Relaxed structures: Pt3Sn(111) on Ta2O5(100) (B-type pentoxide structure)

The metal film is strained to fit the substrate, and the learned potential PET-MAD placed it. DFT then relaxed the substrate's upper half and the film's two nearest planes, with the rest of the film rigid.

The substrate's slab alone (40 O and 16 Ta atoms), relaxed in r2SCAN+rVV10:
56
Lattice="0 5.5122 0 -9.6915 0 0 0 0 31.6726" pbc="T T F"
O -9.545 0.429 5.5
O -4.699 0.429 5.5
O -4.989 3.185 5.5
O -0.143 3.185 5.5
O -7.133 0.17 6.339
O -2.287 0.17 6.339
Ta -5.923 1.677 6.302
Ta -1.078 1.677 6.302
O -7.401 2.927 6.341
O -2.555 2.927 6.341
Ta -8.612 4.433 6.303
Ta -3.766 4.433 6.303
O -5.333 1.773 8.095
O -0.487 1.773 8.095
O -9.205 4.529 8.094
O -4.359 4.529 8.094
O -7.547 0.889 9.439
O -2.701 0.889 9.439
O -6.991 3.645 9.439
O -2.145 3.645 9.439
Ta -6.042 2.117 9.827
Ta -1.196 2.117 9.827
Ta -8.495 4.873 9.827
Ta -3.649 4.873 9.827
O -5.196 0.32 10.637
O -0.35 0.32 10.637
O -9.341 3.076 10.637
O -4.495 3.076 10.637
O -6.918 2.011 11.747
O -2.073 2.011 11.747
O -7.619 4.767 11.747
O -2.773 4.767 11.747
Ta -6.072 0.215 12.556
Ta -1.227 0.215 12.556
Ta -8.465 2.971 12.556
Ta -3.619 2.971 12.556
O -9.414 1.443 12.945
O -4.568 1.443 12.945
O -5.123 4.199 12.945
O -0.277 4.199 12.945
O -6.782 0.555 14.289
O -1.936 0.555 14.289
O -7.755 3.311 14.289
O -2.909 3.311 14.289
O -4.978 2.155 16.042
O -0.132 2.155 16.042
O -9.556 4.912 16.042
O -4.71 4.912 16.042
Ta -6.189 0.65 16.079
Ta -1.344 0.65 16.079
Ta -8.346 3.406 16.079
Ta -3.5 3.406 16.079
O -7.412 1.897 16.882
O -2.566 1.897 16.882
O -7.122 4.653 16.882
O -2.276 4.653 16.882

The strained film alone (24 Pt and 8 Sn atoms), relaxed in r2SCAN+rVV10:
32
Lattice="0 5.5122 0 -9.6915 0 0 0 0 31.6726" pbc="T T F"
Sn -2.151 1.04 18.68
Sn -6.996 3.796 18.68
Pt -7.004 1.043 18.948
Pt -2.158 3.8 18.948
Pt -9.421 2.412 18.955
Pt -4.569 2.421 18.955
Pt -9.415 5.177 18.955
Pt -4.575 5.168 18.955
Sn -8.611 1.039 21.207
Sn -3.766 3.795 21.207
Pt -3.765 1.038 21.299
Pt -6.192 2.422 21.296
Pt -1.349 2.415 21.296
Pt -8.611 3.794 21.299
Pt -6.194 5.171 21.296
Pt -1.347 5.178 21.296
Sn -5.384 1.039 23.642
Pt -0.539 1.039 23.642
Pt -7.807 2.417 23.642
Pt -2.962 2.417 23.642
Pt -5.384 3.795 23.642
Sn -0.539 3.795 23.642
Pt -7.807 5.173 23.642
Pt -2.962 5.173 23.642
Pt -7 1.039 25.957
Sn -2.154 1.039 25.957
Pt -9.423 2.417 25.957
Pt -4.577 2.417 25.957
Sn -7 3.795 25.957
Pt -2.154 3.795 25.957
Pt -9.423 5.173 25.957
Pt -4.577 5.173 25.957
